Relaxed structures from a DFT study of CCHCHCH(C)O adsorbed on Ru(10-11)

They can include metastable forms and reference structures, such as a clean host or a free molecule. Learned potentials proposed many of the starting structures, and made any amorphous part.

A slab (C5H3ORu56), relaxed in rev-vdW-DF2 with the first 28 atoms held:
65
Lattice="9.7555 0 0 -4.8777 9.4871 0 0 0 22.5" pbc="T T F"
Ru 3.493 0 6
Ru 8.371 1.355 6
Ru 3.493 2.711 6
Ru -1.385 4.066 6
Ru 3.493 5.421 6
Ru -1.385 6.777 6
Ru 3.493 8.132 6
Ru 0.866 0 6.343
Ru 5.743 1.355 6.343
Ru 0.866 2.711 6.343
Ru 5.744 4.066 6.343
Ru 0.866 5.421 6.343
Ru 5.744 6.777 6.343
Ru 0.866 8.132 6.343
Ru 7.241 0 8.058
Ru 2.363 1.355 8.058
Ru 7.241 2.711 8.058
Ru 2.363 4.066 8.058
Ru -2.515 5.421 8.058
Ru 2.363 6.777 8.058
Ru -2.515 8.132 8.058
Ru 4.614 0 8.401
Ru -0.264 1.355 8.401
Ru 4.614 2.711 8.401
Ru -0.264 4.066 8.401
Ru 4.614 5.421 8.401
Ru -0.264 6.777 8.401
Ru 4.614 8.132 8.401
Ru 6.118 1.37 10.136
Ru 6.12 4.09 10.115
Ru 1.224 5.42 10.123
Ru 6.091 6.788 10.137
Ru 1.256 8.118 10.122
Ru 1.224 0.005 10.153
Ru 1.22 2.712 10.183
Ru 8.346 0.012 10.477
Ru 3.456 1.359 10.47
Ru 8.343 2.724 10.486
Ru 3.465 4.058 10.489
Ru -1.396 5.443 10.508
Ru 3.48 6.77 10.485
Ru -1.414 8.129 10.451
Ru 0.064 1.356 12.139
Ru 0.132 4.058 12.148
Ru 5.01 5.432 12.139
Ru 5.024 8.15 12.132
Ru 0.118 9.432 12.126
Ru 5.008 2.764 12.154
Ru 0.131 6.824 12.197
Ru 7.225 4.112 12.42
Ru 2.322 5.426 12.413
Ru 2.406 8.097 12.424
Ru 7.174 1.349 12.526
Ru 2.372 2.762 12.532
Ru -2.508 6.77 12.483
Ru -2.512 9.477 12.542
C -1.103 8.113 13.389
C 5.21 1.332 13.523
O 2.862 1.394 14.008
C 4.208 1.257 14.667
C -0.874 8.259 14.823
H 4.292 2.123 15.343
H -0.88 7.348 15.434
C -0.659 9.455 15.428
H 4.383 0.018 16.506

A slab (C5H3ORu56), relaxed in rev-vdW-DF2 with the first 28 atoms held:
65
Lattice="9.7555 0 0 -4.8777 9.4871 0 0 0 22.5" pbc="T T F"
Ru 3.493 0 6
Ru 8.371 1.355 6
Ru 3.493 2.711 6
Ru -1.385 4.066 6
Ru 3.493 5.421 6
Ru -1.385 6.777 6
Ru 3.493 8.132 6
Ru 0.866 0 6.343
Ru 5.743 1.355 6.343
Ru 0.866 2.711 6.343
Ru 5.744 4.066 6.343
Ru 0.866 5.421 6.343
Ru 5.744 6.777 6.343
Ru 0.866 8.132 6.343
Ru 7.241 0 8.058
Ru 2.363 1.355 8.058
Ru 7.241 2.711 8.058
Ru 2.363 4.066 8.058
Ru -2.515 5.421 8.058
Ru 2.363 6.777 8.058
Ru -2.515 8.132 8.058
Ru 4.614 0 8.401
Ru -0.264 1.355 8.401
Ru 4.614 2.711 8.401
Ru -0.264 4.066 8.401
Ru 4.614 5.421 8.401
Ru -0.264 6.777 8.401
Ru 4.614 8.132 8.401
Ru 1.254 0.024 10.124
Ru 6.081 1.353 10.142
Ru 1.226 2.723 10.125
Ru 6.096 4.074 10.15
Ru 1.213 5.439 10.136
Ru 6.124 6.769 10.139
Ru 1.238 8.121 10.15
Ru 8.339 0.015 10.446
Ru 3.481 1.369 10.48
Ru 8.347 2.698 10.496
Ru 3.448 4.076 10.486
Ru -1.416 5.419 10.476
Ru 3.47 6.767 10.491
Ru -1.397 8.131 10.48
Ru 5.009 2.697 12.134
Ru 0.143 4.082 12.138
Ru 0.125 6.772 12.146
Ru 5.025 8.218 12.129
Ru 0.146 9.462 12.141
Ru 0.127 1.337 12.204
Ru 5.003 5.363 12.225
Ru 2.427 0.06 12.424
Ru 2.322 2.689 12.414
Ru 7.248 4.027 12.42
Ru 7.244 1.402 12.451
Ru 2.304 5.392 12.53
Ru -2.531 6.79 12.52
Ru 2.377 8.121 12.593
C 8.7 0.035 13.341
C 5.405 6.917 13.527
O 3.838 5.299 13.986
C 4.342 6.564 14.54
C 3.18 8.94 14.487
C 3.165 7.523 14.652
H 7.395 0.059 15.117
H 2.416 7.146 15.359
H 4.735 6.333 15.551

A slab (C5H3ORu56), relaxed in rev-vdW-DF2 with the first 28 atoms held:
65
Lattice="9.7555 0 0 -4.8777 9.4871 0 0 0 22.5" pbc="T T F"
Ru 3.493 0 6
Ru 8.371 1.355 6
Ru 3.493 2.711 6
Ru -1.385 4.066 6
Ru 3.493 5.421 6
Ru -1.385 6.777 6
Ru 3.493 8.132 6
Ru 0.866 0 6.343
Ru 5.743 1.355 6.343
Ru 0.866 2.711 6.343
Ru 5.744 4.066 6.343
Ru 0.866 5.421 6.343
Ru 5.744 6.777 6.343
Ru 0.866 8.132 6.343
Ru 7.241 0 8.058
Ru 2.363 1.355 8.058
Ru 7.241 2.711 8.058
Ru 2.363 4.066 8.058
Ru -2.515 5.421 8.058
Ru 2.363 6.777 8.058
Ru -2.515 8.132 8.058
Ru 4.614 0 8.401
Ru -0.264 1.355 8.401
Ru 4.614 2.711 8.401
Ru -0.264 4.066 8.401
Ru 4.614 5.421 8.401
Ru -0.264 6.777 8.401
Ru 4.614 8.132 8.401
Ru 1.233 0.02 10.113
Ru 6.096 1.353 10.131
Ru 1.202 2.72 10.133
Ru 6.114 4.061 10.137
Ru 1.226 5.429 10.147
Ru 6.122 6.79 10.135
Ru 1.205 8.128 10.15
Ru 3.468 1.374 10.495
Ru 8.336 2.714 10.488
Ru 3.487 4.074 10.468
Ru -1.414 5.433 10.48
Ru 3.476 6.761 10.461
Ru -1.416 8.147 10.49
Ru 3.459 9.486 10.475
Ru 0.106 1.374 12.135
Ru 0.126 4.088 12.124
Ru 0.099 6.777 12.143
Ru 4.974 8.178 12.143
Ru 4.984 2.71 12.205
Ru 5.011 5.395 12.21
Ru 0.125 9.468 12.152
Ru 2.302 0.013 12.414
Ru 7.184 1.355 12.417
Ru 7.271 4.021 12.433
Ru 2.336 2.672 12.457
Ru 2.39 5.435 12.514
Ru -2.555 6.792 12.503
Ru 2.355 8.15 12.5
C 3.843 6.882 13.314
C 3.718 3.977 13.35
O 5.934 5.981 14.022
C 4.65 6.521 14.578
C 3.669 4.234 14.784
H 4.886 7.392 15.212
H 3.267 3.437 15.422
C 4.05 5.402 15.371
H 3.952 5.528 16.45

A slab (C5H3ORu56), relaxed in rev-vdW-DF2 with the first 28 atoms held:
65
Lattice="9.7555 0 0 -4.8777 9.4871 0 0 0 22.5" pbc="T T F"
Ru 3.493 0 6
Ru 8.371 1.355 6
Ru 3.493 2.711 6
Ru -1.385 4.066 6
Ru 3.493 5.421 6
Ru -1.385 6.777 6
Ru 3.493 8.132 6
Ru 0.866 0 6.343
Ru 5.743 1.355 6.343
Ru 0.866 2.711 6.343
Ru 5.744 4.066 6.343
Ru 0.866 5.421 6.343
Ru 5.744 6.777 6.343
Ru 0.866 8.132 6.343
Ru 7.241 0 8.058
Ru 2.363 1.355 8.058
Ru 7.241 2.711 8.058
Ru 2.363 4.066 8.058
Ru -2.515 5.421 8.058
Ru 2.363 6.777 8.058
Ru -2.515 8.132 8.058
Ru 4.614 0 8.401
Ru -0.264 1.355 8.401
Ru 4.614 2.711 8.401
Ru -0.264 4.066 8.401
Ru 4.614 5.421 8.401
Ru -0.264 6.777 8.401
Ru 4.614 8.132 8.401
Ru 1.204 0.013 10.137
Ru 1.213 2.713 10.122
Ru 6.115 4.078 10.143
Ru 1.198 5.417 10.132
Ru 6.079 6.78 10.144
Ru 1.216 8.125 10.13
Ru 6.113 1.365 10.151
Ru 3.49 1.354 10.467
Ru 8.339 2.703 10.482
Ru 3.46 4.063 10.461
Ru -1.408 5.43 10.481
Ru 3.456 6.776 10.497
Ru -1.402 8.154 10.491
Ru 3.458 9.482 10.484
Ru 0.105 1.366 12.132
Ru 0.114 4.05 12.127
Ru 0.091 6.757 12.138
Ru 5.011 8.156 12.142
Ru 5.065 2.773 12.206
Ru 5.002 5.454 12.175
Ru 0.141 9.479 12.189
Ru 7.294 4.128 12.433
Ru -2.545 6.793 12.42
Ru 2.346 8.071 12.413
Ru 7.249 1.316 12.498
Ru 2.401 2.667 12.519
Ru 2.33 5.462 12.485
Ru -2.539 9.468 12.485
C 3.747 1.278 13.311
C 3.474 4.123 13.421
O 5.859 0.492 14.036
C 4.606 4.005 14.269
C 5.324 2.776 14.438
C 4.74 1.377 14.457
H 5.028 4.905 14.743
H 6.279 2.853 14.974
H 4.407 1.023 15.452

A slab (C5H3ORu56), relaxed in rev-vdW-DF2 with the first 28 atoms held:
65
Lattice="9.7555 0 0 -4.8777 9.4871 0 0 0 22.5" pbc="T T F"
Ru 3.493 0 6
Ru 8.371 1.355 6
Ru 3.493 2.711 6
Ru -1.385 4.066 6
Ru 3.493 5.421 6
Ru -1.385 6.777 6
Ru 3.493 8.132 6
Ru 0.866 0 6.343
Ru 5.743 1.355 6.343
Ru 0.866 2.711 6.343
Ru 5.744 4.066 6.343
Ru 0.866 5.421 6.343
Ru 5.744 6.777 6.343
Ru 0.866 8.132 6.343
Ru 7.241 0 8.058
Ru 2.363 1.355 8.058
Ru 7.241 2.711 8.058
Ru 2.363 4.066 8.058
Ru -2.515 5.421 8.058
Ru 2.363 6.777 8.058
Ru -2.515 8.132 8.058
Ru 4.614 0 8.401
Ru -0.264 1.355 8.401
Ru 4.614 2.711 8.401
Ru -0.264 4.066 8.401
Ru 4.614 5.421 8.401
Ru -0.264 6.777 8.401
Ru 4.614 8.132 8.401
Ru 1.204 0.012 10.15
Ru 6.123 1.338 10.148
Ru 1.215 2.72 10.125
Ru 6.123 4.074 10.145
Ru 1.218 5.422 10.117
Ru 6.102 6.778 10.148
Ru 1.215 8.13 10.165
Ru 3.471 1.361 10.459
Ru 8.35 2.696 10.479
Ru 3.484 4.094 10.466
Ru -1.384 5.456 10.45
Ru 3.471 6.76 10.533
Ru -1.419 8.141 10.486
Ru 3.476 9.461 10.475
Ru 0.164 4.089 12.112
Ru 0.134 6.767 12.134
Ru 5.009 8.162 12.147
Ru 0.122 9.47 12.14
Ru 0.09 1.359 12.15
Ru 5.015 2.731 12.167
Ru 5.057 5.427 12.216
Ru 2.345 0.026 12.411
Ru 2.336 2.636 12.44
Ru -2.503 6.835 12.427
Ru 2.337 8.163 12.443
Ru 7.34 4.117 12.469
Ru 7.204 1.377 12.557
Ru 2.392 5.468 12.589
C 3.69 3.902 13.244
C 6.285 2.798 13.711
C 5.369 5.067 14.403
C 6.402 3.992 14.48
O 2.962 5.665 14.49
C 3.904 4.602 14.566
H 5.614 5.958 14.997
H 7.177 4.075 15.255
H 3.738 4.017 15.497
